Relaxed point defects in SiGeCuGaP4 (I-4)

Each is one defect in a periodic cell, named by the atoms that it adds and removes. Nearby atoms may have rearranged, and its site needn't be the most stable one. Unless it was free, the lattice is the bulk crystal's, which may come from another functional.

One interstitial H atom (Cu6Ga6Ge6HP24Si6, charge +1), loosely relaxed in r2SCAN+rVV10:
49
Lattice="2.6617 -7.985 -5.2815 2.6617 7.985 -5.2815 7.985 -2.6617 5.2815" pbc="T T T"
Ge 5.303 -2.616 -7.919
P 3.907 -3.962 -6.63
P 6.718 -1.283 -6.618
P 3.883 1.392 -6.641
Ga 5.3 -5.29 -5.267
Si 7.953 -2.612 -5.27
Ga 5.219 0.008 -5.318
P 6.849 1.314 -4.097
P 3.949 3.985 -3.976
P 3.968 -6.716 -3.947
P 6.661 -3.893 -3.942
P 11.985 -3.879 -3.948
P 3.959 -1.395 -3.932
P 9.321 -1.394 -3.949
H 6.445 2.363 -3.224
Cu 5.318 -7.962 -2.657
Ge 2.657 -5.303 -2.663
Ge 8.016 -5.29 -2.671
Cu 5.322 -2.637 -2.656
Cu 10.651 -2.64 -2.65
Ge 2.631 0.011 -2.649
Ge 8.044 -0.034 -2.589
Cu 5.045 2.884 -2.409
P 9.393 -9.301 -1.355
P 6.61 -6.626 -1.4
P 4.065 -3.977 -1.363
P 1.236 -1.313 -1.351
P 9.403 -3.971 -1.347
P 6.565 -1.317 -1.343
P 4.021 1.295 -1.302
P 9.397 1.369 -1.343
P 6.579 4.064 -1.308
Si 5.421 -5.253 -0.11
Ga 7.993 -7.958 -0.016
Si 10.638 -5.308 -0.018
Ga 2.672 -2.623 -0.016
Ga 7.999 -2.635 -0.002
Si 5.331 0.011 0.002
Si 10.626 0.036 -0.007
Ga 7.986 2.691 0.01
P 9.323 -6.556 1.327
P 6.656 -4.044 1.336
P 4.004 -1.232 1.339
P 9.322 -1.22 1.337
P 6.653 1.274 1.326
Cu 7.986 -5.309 2.622
Ge 5.324 -2.636 2.625
Cu 7.982 0.026 2.634
Si 7.979 -2.641 5.26

One interstitial H atom (Cu6Ga6Ge6HP24Si6, charge -1), loosely relaxed in r2SCAN+rVV10:
49
Lattice="2.6617 -7.985 -5.2815 2.6617 7.985 -5.2815 7.985 -2.6617 5.2815" pbc="T T T"
Ge 5.34 -2.657 -7.919
P 3.926 -3.994 -6.632
P 6.757 -1.333 -6.621
P 3.923 1.359 -6.606
H 6.789 1.507 -6.377
Si 7.716 2.417 -5.524
Ga 5.322 -5.335 -5.268
Si 8.001 -2.654 -5.285
Ga 5.363 0.035 -5.257
P 3.974 -1.414 -3.976
P 3.984 -6.738 -3.931
P 6.687 -3.92 -3.945
P 12.008 -3.902 -3.943
P 9.318 -1.391 -3.95
P 3.989 3.914 -3.938
P 6.636 1.387 -3.818
Cu 5.358 -8.037 -2.701
Cu 5.348 -2.624 -2.678
Ge 2.674 -5.296 -2.628
Ge 8.018 -5.337 -2.649
Cu 10.667 -2.642 -2.644
Ge 2.668 -0.023 -2.647
Ge 8.009 -0.008 -2.609
Cu 5.298 2.68 -2.584
P 9.402 -9.359 -1.375
P 6.647 -6.715 -1.409
P 9.411 -3.993 -1.352
P 4.047 -3.906 -1.386
P 1.225 -1.336 -1.37
P 6.61 -1.345 -1.336
P 4.059 1.305 -1.326
P 9.424 1.33 -1.331
P 6.59 4.014 -1.337
Ga 8.019 -8.001 -0.038
Si 10.646 -5.338 -0.024
Ga 7.95 -2.744 0.041
Ga 2.646 -2.641 -0.023
Si 0.014 0.007 -0.024
Si 5.339 -0.024 -0.023
Si 10.645 -0.007 0
Ga 8.003 2.669 -0.005
P 6.538 -4.203 1.224
P 9.329 -6.591 1.308
P 4.038 -1.291 1.308
P 9.325 -1.286 1.333
P 6.66 1.244 1.316
Cu 7.959 -5.322 2.578
Ge 5.366 -2.734 2.571
Cu 7.998 -0.011 2.626

One interstitial H atom (Cu6Ga6Ge6HP24Si6, atomic moments summing to 0.4 μB), loosely relaxed in r2SCAN+rVV10:
49
Lattice="2.6617 -7.985 -5.2815 2.6617 7.985 -5.2815 7.985 -2.6617 5.2815" pbc="T T T"
Ge 5.323 -2.613 -7.938
P 3.922 -3.955 -6.642
P 6.741 -1.304 -6.635
P 3.889 1.395 -6.636
Ga 5.243 -0.024 -5.369
Ga 5.32 -5.282 -5.276
Si 7.978 -2.597 -5.269
Si 2.666 2.687 -5.28
P 6.892 1.234 -4.205
P 3.967 -1.387 -3.953
P 3.962 3.979 -3.963
P 3.977 -6.7 -3.944
P 6.675 -3.878 -3.946
P 11.985 -3.865 -3.933
P 9.307 -1.363 -3.93
H 6.15 2.145 -3.404
Ge 8.003 -5.301 -2.67
Cu 5.336 -2.611 -2.676
Cu 5.321 -7.946 -2.649
Ge 2.663 -5.283 -2.649
Cu 10.64 -2.627 -2.645
Ge 2.647 0.006 -2.642
Ge 8.017 0.001 -2.562
Cu 5.026 2.953 -2.334
P 6.598 -6.621 -1.366
P 4.058 -3.916 -1.366
P 9.399 -9.292 -1.336
P 9.4 -3.976 -1.348
P 1.235 -1.306 -1.338
P 6.571 -1.332 -1.312
P 4.046 1.294 -1.301
P 9.428 1.361 -1.322
P 6.612 4.069 -1.283
Si 5.382 -5.233 -0.12
Si 10.643 -10.617 -0.016
Ga 7.983 -7.949 -0.002
Si 10.646 -5.311 -0.024
Ga 7.996 -2.655 0.019
Ga 2.668 -2.603 -0.004
Si 5.339 0.002 0.012
Ga 8.011 2.686 0.014
P 9.331 -6.545 1.328
P 6.639 -4.061 1.345
P 9.332 -1.227 1.343
P 6.662 1.274 1.327
P 4.003 -1.216 1.358
Cu 7.99 -5.307 2.625
Ge 5.333 -2.631 2.631
Cu 7.99 0.024 2.637
